Relaxed structures: amorphous Si35Sr24Ti22Al19 oxide

A learned potential made each cell by melting and quenching, and DFT then relaxed it at 0 K.

A cell of the glass, with its volume free (Al8O63Si13Sr9Ti8), relaxed in r2SCAN+rVV10:
101
Lattice="11.1694 0 0 0 11.1694 0 0 0 11.1694" pbc="T T T"
O 4.172 8.981 0.019
O 10.358 2.047 0.359
Sr 5.234 6.699 0.537
Al 3.973 10.658 0.584
Sr 10.538 7.928 0.866
O 9.284 4.244 1.138
O 5.576 11.073 1.145
O 5.123 2.908 1.441
O 1.201 5.628 1.5
O 10.884 10.208 1.529
O 2.533 10.498 1.578
O 6.986 8.755 1.859
O 8.83 6.756 2.141
O 6.494 5.795 2.439
O 3.634 6.098 2.443
Ti 8.206 4.855 2.464
Al 5.984 10.052 2.501
Sr 0.156 3.536 2.834
Si 2.001 6.174 2.849
Si 4.593 2.632 2.923
O 4.535 9.137 2.939
Ti 2.776 9.358 2.908
Si 10.75 10.978 2.919
O 3.06 2.123 2.981
Ti 7.519 7.556 3.047
O 1.72 7.787 3.006
O 9.179 0.219 3.229
O 0.593 1.053 3.17
O 7.658 3.26 3.172
O 5.486 1.475 3.641
Ti 4.901 5.722 3.725
O 4.789 3.944 3.904
Al 2.166 1.022 4.013
O 9.255 4.988 3.96
O 6.859 10.528 4.022
O 1.525 5.245 4.059
O 10.802 9.908 4.225
O 2.495 10.471 4.3
O 6.196 7.119 4.423
O 8.56 8.394 4.411
Ti 9.017 10.147 4.599
Si 6.248 0.683 4.772
Ti 8.529 3.372 4.801
O 3.886 6.376 5.16
O 10.292 2.971 5.259
O 7.559 1.471 5.467
O 2.196 1.691 5.614
Al 5.19 7.337 5.851
O 5.295 0.258 5.978
O 7.762 4.344 6.008
Sr 8.869 6.512 6.109
Sr 2.23 9.056 6.265
O 9.262 10.884 6.383
O 4.606 8.854 6.488
Sr 2.193 5.025 6.584
Si 8.282 0.937 6.926
Al 10.441 3.091 7.016
O 6.019 6.326 6.98
Si 1.766 1.323 7.117
O 0.961 11.041 7.202
O 7.033 8.884 7.347
Ti 5.772 10.162 7.272
O 8.988 2.237 7.511
O 0.796 2.515 7.63
O 10.481 4.794 7.603
O 1.356 7.186 7.75
O 9.734 8.417 7.796
O 7.144 0.349 7.871
Sr 6.559 4.063 7.981
Ti 10.548 10.173 8.01
O 3.122 1.26 8.063
O 4.052 4.513 8.129
Al 6.534 7.413 8.184
O 7.998 6.623 8.641
O 2.969 8.778 8.823
O 5.163 10.169 9.026
O 9.815 0.034 9.13
Si 1.507 8.048 9.106
Si 10.523 4.983 9.243
Si 9.156 7.668 9.152
O 0.524 9.353 9.287
O 5.352 7.589 9.429
Si 3.754 1.556 9.544
Si 4.37 8.87 9.601
Si 4 4.37 9.716
O 10.226 6.54 9.712
O 5.37 1.702 9.771
O 9.366 3.95 9.765
O 0.766 4.671 9.929
O 3.197 2.99 10.108
O 5.577 4.334 10.305
O 8.742 8.655 10.33
Sr 7.52 10.957 10.308
O 3.169 0.414 10.513
O 3.359 5.536 10.629
O 1.46 7.394 10.584
Sr 0.657 0.319 10.891
Al 1.674 5.706 10.975
O 7.686 2.418 11.06
Al 5.957 2.764 11.109
Si 9.2 3.062 11.156

A cell of the glass, with its volume free (Al6O62Si13Sr9Ti9), relaxed in r2SCAN+rVV10:
99
Lattice="10.9582 0 0 0 10.9582 0 0 0 10.9582" pbc="T T T"
Sr 6.092 8.715 0.142
Ti 9.974 10.768 0.103
Si 8.844 3.361 0.295
Sr 3.325 1.156 0.4
Ti 7.158 5.411 0.404
O 0.752 6.845 0.365
O 4.065 7.34 0.446
O 10.598 9.169 0.394
O 0.495 0.981 0.487
Si 4.1 5.764 0.701
O 7.817 6.972 0.726
O 10.354 3.439 0.799
O 6.213 0.22 1.094
O 5.539 5.28 1.25
O 1.833 3.035 1.491
O 7.864 3.982 1.451
Sr 2.267 8.366 1.711
Ti 0.071 1.968 1.936
O 3.028 5.301 1.855
O 9.876 0.238 2.106
Sr 9.926 7.086 2.163
O 2.826 10.702 2.361
Si 2.712 3.857 2.577
O 6.252 9.009 2.794
Al 6.31 10.752 2.783
O 4.035 2.918 2.876
O 9.618 2.713 3.329
O 7.781 0.352 3.444
O 0.975 1.41 3.392
Sr 7.143 2.782 3.511
O 1.196 7.261 3.494
Si 9.232 10.631 3.509
O 5.336 0.908 3.631
O 9.206 8.98 3.591
Si 2.093 0.297 3.671
O 10.634 5.148 3.769
O 7.055 6.666 3.943
O 2.083 4.185 4.005
Si 6.218 8.085 4.127
Si 4.315 1.97 4.206
Si 9.858 3.882 4.402
O 4.6 7.909 4.353
Ti 1.349 5.852 4.482
O 1.452 10.056 4.54
O 3.031 1.142 4.75
O 8.383 4.608 4.78
O 9.807 10.795 5.029
Si 7.957 6.129 5.228
O 4.901 2.87 5.405
O 2.977 6.245 5.485
O 6.815 8.64 5.527
Al 9.414 8.968 5.452
O 9.181 7.141 5.6
Si 3.812 7.587 5.736
O 7.34 1.933 5.844
O 10.376 3.267 5.845
Si 1.442 9.534 6.06
O 0.158 8.539 6.227
O 0.615 5.758 6.258
O 2.842 8.78 6.265
O 7.06 6.05 6.586
Ti 6.063 2.361 6.909
Sr 9.277 1.094 7.018
O 4.764 7.3 7.016
O 4.91 0.706 7.123
Al 10.952 4.328 7.102
Al 6.441 7.833 7.124
O 8.819 9.569 7.091
Sr 2.749 1.982 7.175
O 1.287 10.703 7.196
Ti 10.727 7.015 7.442
O 7.318 3.658 7.776
O 9.674 5.374 7.835
Sr 3.108 5.515 7.813
O 4.599 3.442 8.046
O 1.248 3.761 8.115
O 6.304 9.401 8.069
Ti 7.786 5.219 8.336
Si 5.726 10.888 8.272
O 6.964 1.042 8.48
O 1.115 6.827 8.594
O 7.521 7.391 8.566
Ti 8.438 9.011 8.734
Si 1.22 10.718 8.91
O 10.001 8.031 8.952
O 10.567 0.038 9.195
O 2.235 0.941 9.256
Al 5.128 3.924 9.615
O 6.272 5.302 9.616
O 1.625 9.307 9.589
O 5.162 10.884 9.806
Al 0.492 8.003 10.042
O 8.601 4.516 10.112
O 8.169 10.128 10.245
O 3.719 4.821 10.331
Ti 6.7 1.08 10.514
Sr 1.077 4.599 10.512
O 5.671 2.57 10.607
O 8.461 1.82 10.871

A cell of the glass, with its volume free (Al8O63Si13Sr9Ti8), relaxed in r2SCAN+rVV10:
101
Lattice="11.3648 0 0 0 11.3648 0 0 0 11.3648" pbc="T T T"
Ti 2.045 3.965 0.004
O 3.86 1.139 0.249
Si 7.029 7.241 0.318
Al 5.344 1.92 0.665
O 3.033 5.506 0.682
Sr 7.919 10.495 0.65
Si 1.957 9.995 0.752
Sr 9.616 4.839 0.892
O 11.171 7.146 0.851
O 3.539 9.922 0.961
O 8.163 2.764 1.056
O 6.307 8.539 1.075
O 7.912 6.406 1.363
O 5.981 0.562 1.604
O 2.097 3.201 1.657
O 5.08 3.3 1.653
Sr 0.396 1.273 2.02
O 4.265 7.393 2.053
O 1.115 10.104 2.138
Ti 4.336 11.229 2.139
O 9.359 0.602 2.155
Ti 3.463 5.842 2.398
Al 0.312 6.888 2.48
Al 5.542 8.401 2.684
O 8.428 9.644 2.799
O 3.233 1.013 2.948
Ti 8.573 2.1 2.878
O 1.962 6.995 2.944
O 10.966 5.421 3.027
O 10.1 3.016 3.081
Si 5.575 3.698 3.139
Al 2.831 2.832 3.347
O 5.154 5.267 3.296
O 4.876 9.938 3.282
O 11.059 8.279 3.414
O 7.072 3.259 3.53
Sr 8.725 7.361 3.487
Si 0.601 9.604 3.646
O 2.758 4.689 3.826
Al 0.025 3.938 3.92
Ti 9.103 10.79 3.939
O 1.187 2.556 4.022
O 6.424 7.718 3.982
O 11.096 10.877 4.157
O 4.537 2.999 4.251
O 8.288 1.05 4.41
O 1.85 9.199 4.611
Al 2.127 7.433 4.651
O 3.769 7.029 5.086
Ti 4.15 5.22 5.229
O 8.683 9.811 5.468
O 11.209 4.199 5.645
Al 6.405 7.081 5.588
Sr 4.19 9.898 5.629
O 1.104 6.57 5.703
O 8.169 6.756 5.803
Sr 6.444 2.11 5.86
O 5.804 5.446 5.912
Sr 0.739 1.264 6.13
O 6.23 11.099 6.105
O 3.112 0.498 6.504
Si 0.3 5.471 6.505
O 6.095 8.442 6.669
Ti 7.316 9.869 6.687
O 3.45 4.724 6.859
O 10.406 6.214 7.208
Si 8.808 6.432 7.221
Si 3.496 1.444 7.745
O 2.235 2.582 7.722
O 4.865 2.28 7.787
O 8.302 2.409 7.8
O 8.113 5.051 7.807
O 10.558 0.555 7.857
O 1.115 4.984 7.892
Si 2.541 4.15 8.058
O 8.604 7.701 8.232
O 7.987 10.637 8.255
Ti 9.005 0.733 8.501
Si 8.865 3.771 8.518
O 10.423 3.876 8.693
O 3.205 0.547 9.125
Sr 5.655 4.363 9.147
Al 11.293 5.273 9.442
O 3.151 4.435 9.533
Si 9.226 7.659 9.743
O 0.977 6.716 9.769
O 8.188 3.778 10.035
O 9.751 6.146 10.004
O 10.507 8.633 10.087
O 8.725 1.13 10.384
O 1.79 2.352 10.469
Si 2.64 1.016 10.563
O 6.269 2.258 10.613
O 6.017 6.436 10.707
O 8.068 8.172 10.746
Si 0.337 7.745 10.803
Si 7.861 2.413 10.887
O 0.379 4.485 11.025
Sr 3.902 7.544 11.022
O 1.593 8.725 11.205
O 1.567 11.339 11.293

A cell of the glass, with its volume free (Al6O60Si13Sr9Ti8), relaxed in r2SCAN+rVV10:
96
Lattice="10.9022 0 0 0 10.9022 0 0 0 10.9022" pbc="T T T"
Al 0.237 4.861 0.012
Si 5.631 3.633 0.087
O 0.638 0.965 0.316
O 1.836 4.155 0.308
Si 6.465 7.656 0.267
O 7.228 9.052 0.59
O 7.053 3.828 0.812
O 9.624 4.456 0.82
Sr 0.98 8.087 0.957
O 5.169 10.733 1.007
O 4.409 3.481 1.186
O 9.002 7.06 1.214
Ti 4.098 1.549 1.269
O 3.409 6.408 1.331
O 6.449 6.53 1.441
Ti 8.174 5.351 1.47
O 9.981 9.474 1.742
Si 1.186 0.69 1.83
Ti 2.628 4.903 1.777
O 8 0.539 1.855
Al 6.78 10.139 1.91
O 0.863 5.797 2.054
O 2.458 1.673 2.192
O 1.638 10.1 2.296
Si 9.181 8.187 2.356
O 10.785 1.183 2.686
O 4.982 1.492 2.891
Ti 9.38 0.012 2.95
O 8.01 9.011 3.122
O 8.285 5.057 3.207
O 5.682 9.802 3.317
Sr 4.48 7.443 3.365
O 3.032 4.431 3.466
Si 0.593 6.502 3.507
O 10.109 7.383 3.461
Sr 5.427 3.88 3.65
O 1.773 7.64 3.656
Al 1.53 9.4 4.017
Ti 4.688 0.155 4.136
O 9.714 2.934 4.348
O 10.615 9.926 4.256
Al 9.522 4.677 4.414
O 3.195 10.107 4.366
O 8.423 0.54 4.542
O 0.272 5.302 4.539
Sr 1.616 2.888 4.679
O 5.457 5.802 4.994
Ti 8.411 2.17 5.312
O 6.578 2.604 5.428
O 4.009 2.038 5.454
Sr 7.477 9.313 5.473
O 5.606 0.15 5.836
O 8.739 4.711 5.931
O 5.271 8.207 5.855
O 1.321 9.243 5.856
Si 10.788 9.997 5.908
O 0.273 0.696 6.162
Si 5.405 1.765 6.216
Si 5.767 6.72 6.266
O 7.428 6.902 6.593
Sr 3.549 9.543 6.801
O 9.552 9.571 6.818
O 8.926 1.846 7.013
O 0.426 3.039 7.009
Si 8.522 5.729 7.144
Si 10.497 1.639 7.294
O 9.852 6.503 7.64
O 5.169 6.282 7.733
O 5.598 1.92 7.812
O 1.647 5.153 7.992
O 1.69 7.844 8.104
O 7.751 4.902 8.301
Si 1.054 3.709 8.383
Al 0.518 6.505 8.364
O 2.002 10.535 8.457
O 10.722 1.156 8.814
O 2.18 2.597 8.853
Al 6.383 5.738 8.899
Si 6.037 1.078 9.146
Si 1.473 9.111 9.096
O 5.112 10.586 9.07
Sr 8.695 9.317 9.255
O 7.558 0.703 9.384
O 10.764 3.831 9.464
Ti 1.598 1.064 9.616
Sr 3.3 6.27 9.706
O 7.075 7.102 9.771
O 0.063 9.203 9.792
O 5.318 4.774 9.917
O 0.578 6.401 10.129
O 2.645 8.861 10.245
O 5.506 2.08 10.395
Ti 4.259 9.89 10.546
Sr 9.131 2.155 10.744
O 3.137 0.622 10.76
O 4.943 8.17 10.805

A cell of the glass, with its volume free (Al8O63Si13Sr9Ti8), relaxed in r2SCAN+rVV10:
101
Lattice="11.217 0 0 0 11.217 0 0 0 11.217" pbc="T T T"
O 8.995 1.643 0.038
O 5.131 0.41 0.278
Al 5.098 3.91 0.301
Si 4.302 8.448 0.542
O 0.793 9.428 0.546
O 3.851 2.774 0.957
O 7.485 10.859 1.19
Sr 0.238 1.119 1.302
O 11.045 3.499 1.336
O 9.717 7.151 1.37
Ti 10.44 9.043 1.405
O 5.378 9.299 1.429
Si 5.885 10.865 1.44
O 3.423 7.631 1.635
O 5.716 4.759 1.812
Sr 2.445 5.171 1.776
Sr 7.071 7.169 2.12
O 9.849 10.565 2.178
Si 10.273 6.825 2.876
Al 8.161 10.754 2.854
O 5.799 0.172 2.955
Si 11.015 3.855 2.974
O 0.007 5.518 2.987
O 10.966 8.256 3.18
Si 5.939 4.225 3.331
Al 3.713 8.137 3.303
O 1.089 0.195 3.39
O 1.231 3.332 3.429
O 6.694 2.837 3.537
O 3.502 9.899 3.492
O 9.644 3.265 3.558
O 7.757 9.211 3.621
O 8.938 6.513 3.707
O 5.253 7.546 3.825
O 8.571 0.703 4.044
O 4.559 4.638 4.158
O 6.849 5.35 4.155
Si 2.291 10.842 4.221
Al 8.251 2.388 4.263
Al 4.819 10.94 4.306
O 2.535 7.458 4.358
O 3.405 0.686 4.832
Sr 10.38 10.327 4.835
Al 5.401 6.187 4.965
Sr 2.811 3.238 5.225
Al 6.973 8.92 5.188
O 1.614 9.803 5.315
Ti 8.412 5.85 5.366
O 5.689 10.082 5.503
Si 2.005 8.237 5.668
O 6.849 7.189 5.841
O 9.731 4.771 5.853
O 8.085 2.642 6.018
O 9.472 7.21 6.206
O 0.785 7.479 6.313
O 1.114 4.497 6.507
O 4.503 6.146 6.496
O 8.133 9.441 6.483
Ti 11.154 5.843 6.646
O 3.168 8.443 6.798
O 7.231 4.974 6.913
O 10.808 0.415 7.022
Si 7.329 3.355 7.251
Si 8.918 8.285 7.311
O 5.888 2.636 7.534
Sr 10.528 2.809 7.486
O 3.228 2.943 7.53
Si 4.13 7.374 7.488
Al 6.655 6.561 7.729
O 5.523 8.044 7.941
Sr 5.949 10.469 7.973
O 10.149 8.918 8.149
Si 4.475 2.415 8.344
O 10.939 5.702 8.364
O 8.084 7.397 8.379
Ti 11.005 10.541 8.388
O 8.282 3.111 8.569
O 1.517 10.033 8.751
O 4.345 0.89 8.931
Sr 2.03 4.636 8.921
O 3.533 6.737 8.907
O 5.974 5.674 9.133
O 7.806 10.957 9.4
O 4.403 3.129 9.831
O 0.236 3.129 9.9
Si 4.757 6.281 9.956
O 10.638 11.199 10.035
Sr 9.905 6.981 10.081
Ti 8.31 3.109 10.464
Ti 1.865 10.183 10.493
O 3.453 9.324 10.726
Ti 3.861 1.513 10.849
O 9.409 4.586 10.85
Ti 8.804 11.002 10.758
O 5.311 7.499 10.912
O 2.211 0.685 11.036
Si 11.017 4.181 11.039
O 4.041 5.29 11.006
O 6.701 3.345 11.051
O 0.789 5.456 11.103
O 9.267 9.184 11.202

A cell of the glass, with its volume free (Al6O60Si13Sr9Ti8), relaxed in r2SCAN+rVV10:
96
Lattice="10.9966 0 0 0 10.9966 0 0 0 10.9966" pbc="T T T"
O 6.392 4.185 0.012
O 1.23 7.602 0.031
O 9.684 8.54 0.053
Si 9.553 2.482 0.25
O 4.547 6.358 0.182
Al 4.734 4.679 0.467
O 9.651 5.835 0.63
O 10.239 1.082 0.746
Al 2.925 9.608 0.828
Al 5.667 0.455 0.862
Ti 1.071 0.991 0.952
O 1.855 2.788 1.088
O 1.351 10.228 1.244
O 8.864 3.291 1.427
Sr 5.632 8.086 1.383
O 7.295 10.827 1.387
O 1.393 5.21 1.475
Al 9.286 7.582 1.502
O 4.225 10.574 1.481
O 7.656 6.85 1.777
Ti 1.44 6.97 1.806
Ti 8.185 4.989 1.91
O 3 8.19 1.9
O 3.871 4.243 1.952
Si 2.311 4.004 2.068
O 5.525 1.761 2.155
O 10.846 7.42 2.484
O 9.024 9.093 2.494
O 6.408 4.426 2.651
Si 7.927 10.23 2.747
O 1.22 1.059 3.093
Si 5.957 2.941 3.141
O 8.902 5.261 3.45
Sr 0.174 9.754 3.504
O 8.824 0.357 3.567
O 1.721 3.742 3.569
Si 3.214 7.988 3.607
O 6.723 9.574 3.622
O 2.111 6.767 3.657
O 4.742 7.588 3.747
Sr 3.915 0.378 3.874
O 7.27 2.474 4
O 10.029 2.577 4.081
Si 8.649 1.776 4.342
Ti 0.829 2.324 4.276
O 4.728 2.914 4.292
O 2.588 9.328 4.253
Sr 6.727 6.3 4.361
Sr 0.025 5.632 4.558
Al 6.601 9.521 5.375
O 1.931 1.643 5.727
O 5.379 10.689 5.737
Si 4.631 3.353 5.861
O 8.601 1.563 5.961
O 5.757 4.522 6.011
O 8.214 9.948 5.965
O 0.504 3.679 6.08
O 6.316 7.968 6.183
O 3.169 3.988 6.259
O 10.288 7.041 6.378
Si 1.883 3.054 6.64
O 8.035 5.537 6.656
Si 8.437 0.21 6.93
O 4.84 2.144 6.862
Al 5.432 0.571 7.232
Si 6.72 4.861 7.306
Ti 9.308 6.669 7.721
Sr 9.747 2.85 7.833
Si 6.389 7.62 7.766
O 9.712 0.332 7.894
O 7.086 0.417 7.86
O 5.909 6.064 8.07
Sr 1.706 0.059 8.192
O 1.735 2.628 8.186
O 6.965 3.543 8.178
O 7.896 7.867 8.323
O 4.294 10.854 8.378
O 5.174 8.388 8.531
O 9.469 5.007 8.749
O 10.651 7.044 9.151
O 0.411 9.582 9.327
Sr 3.183 6.669 9.397
Si 4.738 9.699 9.421
O 1.398 4.951 9.66
Ti 6.714 2.834 9.922
Ti 2.021 3.221 10.045
Sr 8.477 10.441 10.008
O 8.434 2.074 10.118
Ti 10.592 5.301 10.134
Si 0.018 8.313 10.146
O 3.679 3.798 10.222
O 3.369 9.197 10.17
O 1.769 1.202 10.307
O 5.662 1.543 10.431
O 10.691 3.312 10.411
O 5.905 9.971 10.487
